Relaxed structures from a DFT study of these cases:
- a Ga vacancy with added H near the interface of amorphous Al2O3 on amorphous InGa3Zn2O8
- a Ga vacancy near the interface of amorphous Al2O3 on amorphous InGa3Zn2O8

They can include metastable forms and reference structures, such as a clean host or a free molecule. Learned potentials proposed many of the starting structures, and made any amorphous part.

A periodic cell (Al52Ga29HIn10O158Zn20, charge +2, net moment 2 μB), relaxed in r2SCAN:
270
Lattice="11 0 0 0 11 0 0 0 25.3497" pbc="T T T"
Ga 8.382 3.857 0.214
O 7.876 9.387 0.207
O 0.26 9.917 0.219
In 2.531 3.933 0.412
Zn 3.606 0.732 0.64
Zn 7.602 0.36 0.68
O 5.885 7.167 0.935
Ga 9.589 9.076 0.898
Ga 5.575 5.19 0.963
Ga 3.237 7.323 1.035
O 3.718 5.517 1.11
O 5.795 3.182 1.207
O 8.923 5.413 1.18
In 10.923 6.163 1.199
O 1.413 7.742 1.195
O 9.016 2.758 1.585
O 3.271 10.126 1.639
O 0.39 0.97 1.724
O 3.007 2.335 1.666
Zn 10.974 2.871 1.674
Zn 1.408 9.848 1.841
O 6.33 0.397 2.145
O 9.004 10.544 2.099
O 0.787 4.49 2.331
O 9.848 7.772 2.311
Ga 6.033 2.112 2.646
O 3.913 7.842 2.723
O 5.997 5.434 2.836
Zn 8.325 6.38 2.811
Ga 5.653 7.275 2.978
Ga 10.29 0.383 3.116
Zn 8.751 3.578 3.264
O 7.287 7.959 3.309
Ga 2.832 2.062 3.446
Ga 3.804 9.904 3.356
In 7.317 10.002 3.396
O 0.374 9.838 3.555
O 4.653 2.56 3.919
O 1.036 6.749 3.912
Ga 10.755 8.069 3.91
O 7.244 2.462 4.02
Zn 4.809 4.598 4.025
O 2.816 0.376 4.057
Ga 1.268 4.855 4.09
O 9.978 1.848 4.229
O 8.794 5.155 4.282
O 5.406 9.963 4.272
Zn 2.893 7.159 4.398
O 1.733 2.966 4.567
O 3.124 5.199 4.768
O 8.651 10.662 4.897
O 2.987 8.996 4.981
O 5.069 7.3 5.123
Zn 1.582 10.366 5.084
Ga 8.286 1.467 5.232
Ga 5.523 2.42 5.613
O 10.044 7.978 5.578
Ga 4.761 9.021 5.743
Zn 10.809 2.818 5.76
O 5.919 4.266 5.787
O 0.518 4.681 5.848
O 6.643 1.088 6.221
In 7.908 4.861 6.156
Zn 4.818 6.006 6.438
O 8.831 2.801 6.485
In 2.458 3.868 6.533
Zn 10.723 6.328 6.536
In 9.085 9.521 6.63
O 0.495 10.305 6.618
O 4.056 2.438 6.786
O 7.057 9.112 7.125
O 4.539 10.148 7.16
O 1.007 2.372 7.389
O 1.363 7.069 7.356
O 9.133 5.797 7.47
Ga 6.285 10.744 7.619
Zn 1.61 0.498 7.714
Ga 0.824 8.749 7.67
O 3.679 5.122 7.79
O 6.197 6.111 7.822
O 8.747 0.148 8.111
In 8.059 2.171 8.423
O 10.087 8.744 8.388
Ga 4.428 1.924 8.514
O 6.125 1.275 8.749
Ga 5.426 4.662 8.694
Zn 2.691 6.67 8.742
O 4.201 7.864 8.798
In 6.318 7.937 8.802
O 1.925 9.633 8.799
O 3.213 0.682 8.943
O 7.125 3.969 8.886
Ga 3.841 9.676 8.988
Ga 0.337 2.716 9.11
Zn 8.788 5.088 9.208
O 9.63 3.232 9.498
O 5.748 9.892 9.537
O 0.18 0.901 9.706
O 4.471 3.351 9.709
O 1.55 3.948 9.733
Ga 9.568 10.93 9.782
Ga 9.551 7.88 9.883
O 7.799 7.365 10.123
Zn 1.825 0.056 10.319
O 10.023 6.186 10.479
O 1.863 6.98 10.549
Zn 6.368 0.362 10.628
O 8.242 1.033 10.581
Ga 2.976 3.344 10.809
O 5.231 6.062 10.791
O 9.891 9.468 10.939
O 3.083 9.777 11.133
In 0.812 5.323 11.271
O 2.386 1.696 11.433
In 9.178 2.584 11.67
O 5.817 6.009 11.85
Zn 8.42 6.319 11.821
Ga 2.224 8.288 11.77
O 5.294 1.061 12.07
O 0.004 3.484 12.105
O 8.216 4.461 12.131
O 3.016 4.609 12.106
Zn 3.632 0.212 12.406
H 3.497 6.549 12.613
Ga 1.023 1.568 12.734
O 10.266 0.969 12.81
Ga 10.006 9.254 12.799
O 3.505 7.473 12.928
O 8.586 7.923 12.954
O 0.707 8.394 12.995
O 0.446 5.712 13.329
O 1.958 0.029 13.388
Ga 6.166 1.878 13.423
O 8.015 2.131 13.614
O 5.963 3.711 13.633
Zn 4.084 4.208 13.599
Al 7.833 4.075 13.816
Al 0.154 4.073 13.904
O 6.725 10.252 13.876
O 1.337 2.745 14.043
Ga 7.282 8.565 14.083
Al 0.684 7.123 14.298
O 9.682 10.019 14.451
Ga 9.449 0.964 14.599
O 9.514 3.987 14.608
O 7.538 5.66 14.696
Al 3.794 7.541 14.777
O 4.242 5.748 14.932
O 5.813 7.652 14.95
O 3.412 9.33 15.027
Al 2.049 10.514 15.047
O 5.534 1.45 15.154
O 2.131 6.845 15.214
O 10.333 7.346 15.411
Al 6.514 10.996 15.435
O 3.311 3.484 15.467
Al 5.919 5.8 15.527
Al 8.778 6.5 15.74
Al 1.543 2.532 15.797
O 0.855 4.331 15.805
Al 2.566 5.162 15.8
O 10.57 1.908 15.904
O 8.155 8.279 15.889
O 8.142 0.414 15.982
O 2.372 0.967 15.993
Al 10.012 9.068 15.993
O 0.75 9.702 15.976
Al 4.802 2.785 16.149
Al 9.842 3.562 16.385
O 5.876 4.183 16.43
O 5.766 9.838 16.496
Al 4.098 9.424 16.668
Al 6.492 8.203 16.763
O 9.04 5.195 16.913
O 8.147 2.906 16.988
O 4.2 7.701 16.97
O 6.773 6.408 17.103
Al 7.365 4.453 17.368
Al 8.077 1.261 17.535
O 2.685 5.352 17.547
O 4.4 2.021 17.649
O 2.993 10.236 17.636
O 1.658 2.607 17.726
Al 1.25 9.678 17.708
Al 2.793 1.069 17.887
O 10.244 9.169 17.986
Al 2.984 7.019 18.105
O 10.429 3.502 18.172
O 1.507 8.004 18.155
O 6.615 0.645 18.3
Al 1.329 4.372 18.321
O 6.953 8.564 18.431
O 1.007 0.245 18.537
O 9.47 0.864 18.523
Al 0.037 1.838 18.515
O 0.244 5.757 18.541
Al 9.584 5.09 18.919
Al 7.368 6.866 18.927
Al 10.883 7.458 18.899
O 9.12 6.914 19.005
O 7.604 4.855 19.071
Al 5.227 1.613 19.196
Al 9.557 10.268 19.321
Al 6.479 10.103 19.363
O 3.499 0.976 19.643
O 3.557 6.84 19.741
O 4.844 9.382 19.656
O 2.015 4.272 20.037
O 6.053 2.97 20.108
O 6.062 6.494 20.075
O 0.609 1.923 20.215
O 8.061 10.087 20.204
Al 1.115 0.169 20.443
Al 6.236 4.753 20.53
O 5.817 0.513 20.599
O 9.883 4.74 20.64
O 0.305 7.529 20.618
Al 5.011 7.872 20.65
O 2.241 9.761 20.571
O 10.572 10.323 20.722
Al 3.907 10.525 20.66
Al 3.043 5.54 20.801
Al 1.425 3.059 21.223
O 4.475 4.68 21.414
Al 6.657 1.871 21.467
Al 0.141 5.861 21.5
Al 1.839 8.173 21.513
O 6.342 8.608 21.648
O 8.342 2.378 21.944
O 1.887 6.272 21.902
O 3.699 8.158 21.907
Al 7.708 9.596 21.884
O 7.279 4.923 22.025
Al 8.973 4.256 22.127
O 1.124 0.419 22.239
O 2.801 2.472 22.23
O 0.512 4.001 22.364
O 4.032 10.934 22.474
Al 10.735 10.198 22.553
Al 4.223 3.437 22.665
O 9.875 6.061 22.725
O 9.206 9.082 22.686
O 7.199 0.113 22.846
O 5.72 2.512 22.829
Al 2.594 0.842 23.02
O 0.912 8.842 23.006
Al 8.536 1.379 23.424
Al 6.669 5.769 23.47
Al 9.328 7.495 23.508
Al 4.277 7.913 23.529
Al 5.479 10.784 23.54
O 5.106 6.415 23.627
O 10.046 0.51 23.824
O 9.34 3.805 23.921
Al 0.106 3.987 24.043
O 7.678 7.119 24.026
O 5.447 9.133 24.209
O 4.113 3.509 24.425
O 2.16 0.586 24.671
O 2.924 8.019 24.66
O 7.609 1.946 24.838
Al 5.779 2.618 24.751
O 6.711 4.554 24.823
Al 1.096 8.408 24.757
O 5.189 0.89 24.878
O 0.985 5.189 24.979
O 10.328 7.704 24.961
O 0.565 2.622 25.069
Al 6.686 8.181 25.077
Al 0.443 0.779 25.176

A periodic cell (Al52Ga29HIn10O158Zn20, charge +2, net moment 2 μB), relaxed in r2SCAN:
270
Lattice="11 0 0 0 11 0 0 0 25.3497" pbc="T T T"
Ga 8.391 3.843 0.201
O 7.88 9.385 0.206
O 0.267 9.914 0.22
In 2.545 3.93 0.404
Zn 3.617 0.725 0.641
Zn 7.599 0.358 0.677
Ga 9.593 9.077 0.89
Ga 5.588 5.192 0.964
O 5.913 7.157 0.951
Ga 3.234 7.313 1.044
O 3.728 5.511 1.113
O 5.805 3.183 1.209
O 8.925 5.401 1.167
In 10.92 6.16 1.189
O 1.412 7.738 1.201
O 9.035 2.74 1.567
O 0.4 0.97 1.722
O 3.011 2.333 1.665
Zn 10.99 2.872 1.66
O 3.271 10.129 1.652
Zn 1.41 9.835 1.845
O 6.327 0.399 2.146
O 9.001 10.542 2.096
O 0.781 4.495 2.326
O 9.839 7.769 2.299
Ga 6.024 2.112 2.648
O 3.912 7.835 2.726
O 5.992 5.427 2.848
Zn 8.316 6.379 2.78
Ga 5.648 7.267 2.998
Ga 10.29 0.384 3.102
Zn 8.76 3.556 3.238
O 7.284 7.947 3.331
Ga 2.814 2.056 3.44
Ga 3.795 9.908 3.371
In 7.305 9.992 3.383
O 0.362 9.834 3.55
O 4.638 2.556 3.917
O 1.018 6.756 3.921
Ga 10.731 8.07 3.906
O 7.237 2.473 4.018
Zn 4.776 4.593 4.008
O 2.8 0.378 4.069
Ga 1.243 4.863 4.085
O 9.957 1.835 4.225
O 8.811 5.144 4.239
O 5.4 9.963 4.28
Zn 2.878 7.164 4.399
O 1.711 2.966 4.557
O 3.101 5.199 4.761
O 8.609 10.657 4.901
O 2.977 8.998 4.982
O 5.052 7.302 5.131
Zn 1.564 10.358 5.087
Ga 8.259 1.46 5.228
Ga 5.493 2.422 5.615
O 9.997 7.974 5.563
Zn 10.791 2.808 5.74
O 5.896 4.27 5.783
O 0.486 4.677 5.838
Ga 4.755 9.027 5.76
In 7.899 4.832 6.081
O 6.617 1.102 6.233
Zn 4.806 5.997 6.436
O 8.809 2.795 6.48
In 2.429 3.866 6.513
Zn 10.672 6.321 6.517
In 9.013 9.506 6.618
O 0.436 10.303 6.593
O 4.024 2.441 6.779
O 6.976 9.111 7.108
O 4.481 10.17 7.162
O 1.298 7.066 7.347
O 0.974 2.37 7.378
O 9.065 5.789 7.427
Ga 0.754 8.747 7.649
Ga 6.229 10.751 7.629
Zn 1.554 0.484 7.706
O 3.638 5.115 7.777
O 6.143 6.117 7.856
O 8.682 0.142 8.118
In 8.008 2.174 8.414
O 10.012 8.731 8.36
Ga 4.376 1.914 8.503
Ga 5.374 4.662 8.7
Zn 2.632 6.652 8.717
O 6.075 1.288 8.755
O 4.117 7.88 8.782
In 6.223 7.952 8.805
O 1.848 9.649 8.769
O 7.061 3.955 8.916
O 3.141 0.703 8.952
Ga 3.765 9.689 9.005
Ga 0.279 2.71 9.081
Zn 8.696 5.085 9.159
O 9.586 3.248 9.482
O 5.686 9.911 9.528
O 0.131 0.91 9.704
O 4.402 3.351 9.704
O 1.473 3.96 9.737
Ga 9.515 10.95 9.787
Ga 9.427 7.937 9.872
O 7.683 7.457 10.167
Zn 1.75 0.032 10.33
O 9.875 6.219 10.408
O 1.862 6.851 10.548
Zn 6.332 0.366 10.625
O 8.201 1.057 10.585
Ga 2.886 3.303 10.742
O 5.202 6.051 10.754
O 9.84 9.486 10.93
O 3.031 9.756 11.071
In 0.58 5.348 11.202
O 2.365 1.697 11.446
In 9.165 2.585 11.679
O 5.77 5.985 11.821
Zn 8.293 6.35 11.812
Ga 2.322 8.171 11.774
H 3.231 5.499 11.959
O 5.278 1.038 12.086
O 10.977 3.51 12.095
O 3.101 4.543 12.139
O 8.22 4.482 12.136
Zn 3.641 0.128 12.38
O 10.281 0.98 12.807
Ga 1.044 1.521 12.778
O 3.562 7.426 12.827
Ga 10.005 9.22 12.792
O 0.693 8.369 12.949
O 8.555 7.93 12.955
O 0.483 5.705 13.297
O 1.988 0.002 13.4
Ga 6.188 1.832 13.434
O 8.036 2.122 13.615
O 5.999 3.678 13.607
Zn 4.168 4.203 13.717
Al 7.845 4.08 13.823
Al 0.17 4.081 13.897
O 6.731 10.283 13.901
O 1.375 2.767 14.017
Ga 7.278 8.587 14.114
Al 0.7 7.125 14.269
O 9.688 10.016 14.437
Al 3.787 7.532 14.542
Ga 9.458 0.957 14.599
O 9.53 3.992 14.603
O 7.537 5.656 14.708
O 4.256 5.764 14.956
O 5.813 7.661 14.955
O 3.423 9.288 15.042
Al 2.079 10.494 15.066
O 5.56 1.463 15.179
O 2.151 6.864 15.189
O 10.335 7.344 15.385
Al 6.529 0.004 15.474
O 3.336 3.495 15.478
Al 5.926 5.835 15.555
Al 1.564 2.544 15.787
O 0.884 4.342 15.79
Al 2.582 5.203 15.809
Al 8.773 6.513 15.752
O 10.595 1.918 15.883
O 8.154 8.289 15.905
O 8.169 0.414 15.996
O 2.387 0.975 15.981
Al 10.018 9.062 15.98
O 0.753 9.702 15.975
Al 4.824 2.79 16.175
Al 9.858 3.565 16.381
O 5.888 4.197 16.438
O 5.77 9.849 16.517
Al 4.112 9.377 16.667
Al 6.44 8.194 16.808
O 9.066 5.197 16.911
O 8.162 2.909 16.983
O 6.82 6.406 17.113
O 4.359 7.718 17.142
Al 7.387 4.462 17.367
Al 8.101 1.268 17.544
O 2.719 5.37 17.557
O 3.005 10.229 17.608
O 4.411 2.022 17.663
O 1.68 2.613 17.721
Al 1.263 9.667 17.706
Al 2.808 1.058 17.88
O 10.279 9.157 17.998
Al 3.052 7.028 18.143
O 10.444 3.495 18.167
O 1.554 7.996 18.156
O 6.637 0.654 18.307
Al 1.368 4.376 18.327
O 6.992 8.571 18.449
O 1.034 0.244 18.532
O 9.496 0.857 18.524
Al 0.061 1.837 18.513
O 0.271 5.748 18.539
Al 9.611 5.084 18.918
Al 7.403 6.872 18.938
Al 10.921 7.451 18.898
O 9.154 6.908 19.015
O 7.629 4.85 19.075
Al 5.241 1.61 19.204
Al 9.575 10.258 19.323
Al 6.502 10.106 19.366
O 3.514 0.962 19.643
O 4.875 9.381 19.683
O 3.573 6.838 19.791
O 2.04 4.271 20.047
O 6.064 2.974 20.111
O 6.087 6.495 20.076
O 0.631 1.919 20.213
O 8.08 10.095 20.218
Al 1.138 0.164 20.439
Al 6.259 4.755 20.527
O 5.837 0.518 20.606
O 9.908 4.732 20.64
O 0.341 7.516 20.619
O 2.262 9.754 20.575
Al 5.037 7.868 20.67
O 10.596 10.315 20.72
Al 3.925 10.519 20.668
Al 3.06 5.533 20.832
Al 1.444 3.051 21.224
O 4.499 4.679 21.432
Al 6.673 1.877 21.466
Al 0.164 5.854 21.505
Al 1.865 8.166 21.519
O 6.369 8.588 21.678
O 8.357 2.373 21.943
O 1.905 6.265 21.931
O 3.719 8.164 21.927
Al 7.726 9.592 21.892
O 7.297 4.92 22.026
Al 8.991 4.253 22.123
O 1.142 0.417 22.236
O 2.82 2.464 22.23
O 0.534 3.995 22.365
Al 10.755 10.194 22.549
O 4.051 10.932 22.48
Al 4.242 3.426 22.666
O 9.891 6.054 22.724
O 9.227 9.077 22.686
O 5.737 2.505 22.833
O 7.217 0.102 22.86
Al 2.61 0.835 23.021
O 0.931 8.84 23.008
Al 8.55 1.372 23.422
Al 6.682 5.765 23.47
Al 9.342 7.489 23.504
Al 4.288 7.914 23.547
Al 5.496 10.78 23.547
O 5.124 6.42 23.652
O 10.062 0.507 23.822
O 9.356 3.796 23.916
Al 0.121 3.983 24.04
O 7.695 7.111 24.03
O 5.454 9.133 24.227
O 4.125 3.503 24.426
O 2.173 0.576 24.671
O 2.932 8.015 24.673
O 7.62 1.945 24.835
Al 5.791 2.617 24.752
O 6.72 4.545 24.819
Al 1.105 8.405 24.757
O 5.205 0.888 24.886
O 0.995 5.185 24.979
O 10.339 7.7 24.957
O 0.585 2.618 25.064
Al 6.696 8.17 25.078
Al 0.455 0.774 25.172

A periodic cell (Al52Ga29HIn10O158Zn20, charge +2, net moment 2 μB), relaxed in r2SCAN:
270
Lattice="11 0 0 0 11 0 0 0 25.3497" pbc="T T T"
Ga 8.388 3.841 0.215
O 7.884 9.372 0.227
O 0.276 9.914 0.238
In 2.543 3.928 0.403
Zn 3.625 0.71 0.634
Zn 7.594 0.341 0.656
Ga 9.603 9.069 0.905
Ga 5.591 5.192 0.961
O 5.909 7.157 0.961
Ga 3.25 7.312 1.043
O 3.731 5.505 1.126
O 5.812 3.169 1.212
O 8.932 5.399 1.182
In 10.925 6.159 1.182
O 1.424 7.734 1.207
O 9.022 2.74 1.59
O 0.413 0.978 1.736
O 3.02 2.324 1.65
Zn 10.975 2.875 1.661
O 3.29 10.124 1.663
Zn 1.431 9.82 1.852
O 6.329 0.36 2.128
O 9.022 10.535 2.107
O 0.79 4.494 2.314
O 9.858 7.76 2.321
Ga 6.035 2.073 2.632
O 3.932 7.835 2.727
O 6.009 5.409 2.843
Zn 8.336 6.345 2.813
Ga 5.668 7.248 3.015
Ga 10.313 0.374 3.111
Zn 8.738 3.52 3.278
O 7.31 7.924 3.343
Ga 2.816 2.025 3.418
Ga 3.832 9.883 3.379
In 7.329 9.97 3.367
O 0.392 9.83 3.569
O 4.645 2.519 3.898
O 1.054 6.753 3.932
Ga 10.769 8.064 3.913
O 7.231 2.395 4.032
Zn 4.783 4.534 3.956
O 2.841 0.358 4.074
Ga 1.266 4.855 4.066
O 9.948 1.804 4.248
O 8.795 5.104 4.287
O 5.436 9.948 4.293
Zn 2.92 7.149 4.391
O 1.713 2.943 4.528
O 3.127 5.17 4.734
O 8.62 10.604 4.918
O 3.027 8.973 5.012
O 5.083 7.276 5.104
Zn 1.621 10.337 5.095
Ga 8.262 1.403 5.261
Ga 5.506 2.356 5.593
O 10.073 7.966 5.597
Zn 10.773 2.811 5.735
O 5.92 4.203 5.764
O 0.502 4.666 5.812
Ga 4.829 9.001 5.781
In 7.908 4.782 6.152
O 6.621 1.05 6.26
Zn 4.884 5.9 6.343
O 8.811 2.747 6.51
In 2.437 3.8 6.469
Zn 10.676 6.275 6.526
In 8.957 9.416 6.614
O 0.519 10.315 6.62
O 4.017 2.368 6.741
O 6.934 9.021 7.076
O 4.514 10.102 7.215
O 0.955 2.394 7.364
O 1.261 7.047 7.419
O 9.091 5.76 7.474
Ga 0.753 8.762 7.641
Zn 1.523 0.529 7.72
O 3.669 5.052 7.695
Ga 6.279 10.698 7.689
O 6.126 6.075 7.831
O 8.569 0.062 8.109
In 7.989 2.148 8.449
O 10.011 8.748 8.372
Ga 4.354 1.844 8.47
Zn 2.793 6.638 8.462
Ga 5.373 4.61 8.692
O 6.05 1.249 8.784
In 6.272 7.883 8.826
O 3.109 0.615 8.9
O 7.069 3.946 8.899
O 4.167 7.84 8.876
O 1.826 9.466 8.924
Ga 0.25 2.737 9.075
Ga 3.777 9.647 9.053
Zn 8.694 5.13 9.248
O 9.559 3.245 9.504
O 0.109 0.872 9.58
O 4.373 3.293 9.643
O 5.763 9.851 9.559
O 1.471 3.955 9.697
Ga 9.497 10.904 9.747
Ga 9.506 7.885 9.89
H 1.301 7.672 10.034
O 7.798 7.226 10.068
Zn 1.716 10.994 10.313
O 10.093 6.234 10.493
O 8.209 1.034 10.562
O 1.859 7.102 10.587
Zn 6.33 0.346 10.667
Ga 2.888 3.275 10.746
O 5.162 6.017 10.7
O 9.86 9.469 10.928
O 3.101 9.822 11.108
In 0.826 5.287 11.313
O 2.282 1.647 11.381
In 9.143 2.581 11.685
O 5.711 6.02 11.778
Zn 8.494 6.34 11.891
O 2.894 4.58 11.989
Ga 2.417 8.336 11.981
O 5.25 1.127 12.052
O 10.976 3.461 12.123
O 8.223 4.497 12.114
Zn 3.605 0.255 12.397
O 10.231 0.946 12.811
Ga 0.988 1.565 12.757
Ga 10.025 9.281 12.812
O 3.664 7.533 12.923
O 8.586 7.967 12.942
O 0.72 8.405 13.012
O 0.415 5.714 13.338
O 1.952 0.027 13.397
Ga 6.096 1.988 13.401
Zn 4.159 4.608 13.358
O 7.957 2.181 13.572
O 5.931 3.824 13.582
Al 7.832 4.116 13.805
O 6.712 10.262 13.848
Al 0.143 4.072 13.937
O 1.327 2.743 14.052
Ga 7.282 8.586 14.105
Al 0.68 7.127 14.314
O 9.684 10.028 14.469
Ga 9.44 0.969 14.621
O 9.495 3.97 14.609
Al 3.803 7.57 14.65
O 7.553 5.694 14.695
O 4.253 5.77 14.95
O 5.821 7.67 14.975
O 5.508 1.504 15.12
O 3.398 9.335 15.077
Al 2.051 10.524 15.069
O 2.147 6.861 15.2
Al 6.48 0.033 15.392
O 10.323 7.352 15.429
O 3.266 3.513 15.534
Al 5.931 5.825 15.534
Al 1.6 2.572 15.805
O 0.832 4.346 15.809
Al 2.582 5.187 15.803
Al 8.75 6.534 15.797
O 10.552 1.905 15.914
O 8.149 8.316 15.906
O 8.105 0.453 15.955
O 2.379 0.98 16.004
Al 10.015 9.073 16.007
O 0.747 9.717 15.994
Al 4.774 2.829 16.14
Al 9.848 3.565 16.391
O 5.886 4.205 16.422
O 5.761 9.884 16.486
Al 4.103 9.431 16.691
Al 6.439 8.223 16.779
O 9.05 5.195 16.922
O 8.148 2.913 17.005
O 6.823 6.423 17.099
O 4.311 7.74 17.093
Al 7.37 4.457 17.374
Al 8.076 1.265 17.527
O 4.417 2.033 17.645
O 2.692 5.386 17.556
O 1.663 2.618 17.74
Al 1.263 9.687 17.721
O 3.002 10.253 17.661
Al 2.807 1.085 17.891
O 10.258 9.166 18.005
Al 3.027 7.042 18.13
O 10.431 3.505 18.182
O 1.534 8.013 18.164
O 6.626 0.657 18.316
Al 1.346 4.387 18.326
O 6.96 8.586 18.434
O 1.009 0.251 18.55
O 9.47 0.856 18.517
Al 0.04 1.843 18.513
O 0.254 5.763 18.552
Al 9.593 5.095 18.916
Al 7.382 6.888 18.924
Al 10.902 7.466 18.9
O 9.133 6.923 19.005
O 7.607 4.867 19.078
Al 5.24 1.629 19.193
Al 9.56 10.267 19.328
Al 6.491 10.12 19.366
O 3.515 0.995 19.649
O 4.866 9.396 19.692
O 3.565 6.852 19.777
O 2.029 4.278 20.046
O 6.058 2.991 20.11
O 6.077 6.514 20.079
O 0.608 1.928 20.221
O 8.065 10.081 20.221
Al 1.115 0.175 20.448
Al 6.254 4.773 20.527
O 5.832 0.535 20.612
O 9.888 4.752 20.642
O 0.32 7.537 20.623
O 2.253 9.774 20.585
Al 5.022 7.881 20.671
O 10.574 10.327 20.732
Al 3.916 10.546 20.665
Al 3.051 5.545 20.82
Al 1.434 3.06 21.222
O 4.49 4.694 21.433
Al 6.666 1.897 21.46
Al 0.148 5.869 21.497
Al 1.854 8.176 21.519
O 6.346 8.596 21.699
O 8.352 2.378 21.95
O 1.89 6.273 21.919
O 3.705 8.159 21.93
Al 7.716 9.588 21.897
O 7.291 4.927 22.03
Al 8.989 4.26 22.13
O 1.128 0.425 22.247
O 2.809 2.475 22.237
O 0.512 3.994 22.363
O 4.043 10.938 22.482
Al 10.745 10.197 22.558
Al 4.235 3.437 22.665
O 9.89 6.061 22.733
O 9.218 9.077 22.696
O 5.734 2.517 22.834
O 7.217 0.096 22.871
Al 2.602 0.842 23.022
O 0.925 8.846 23.017
Al 8.543 1.368 23.423
Al 6.681 5.767 23.476
Al 9.34 7.492 23.514
Al 4.291 7.918 23.545
Al 5.493 10.777 23.54
O 5.124 6.423 23.67
O 10.055 0.503 23.838
O 9.349 3.808 23.928
Al 0.115 3.984 24.04
O 7.694 7.111 24.041
O 5.451 9.137 24.239
O 4.127 3.509 24.427
O 2.171 0.578 24.675
Al 5.79 2.617 24.75
O 2.935 8.017 24.677
O 7.622 1.945 24.839
O 6.72 4.546 24.827
Al 1.111 8.409 24.762
O 5.208 0.887 24.88
O 0.999 5.185 24.974
O 10.341 7.703 24.968
O 0.574 2.618 25.07
Al 6.692 8.167 25.087
Al 0.456 0.774 25.181
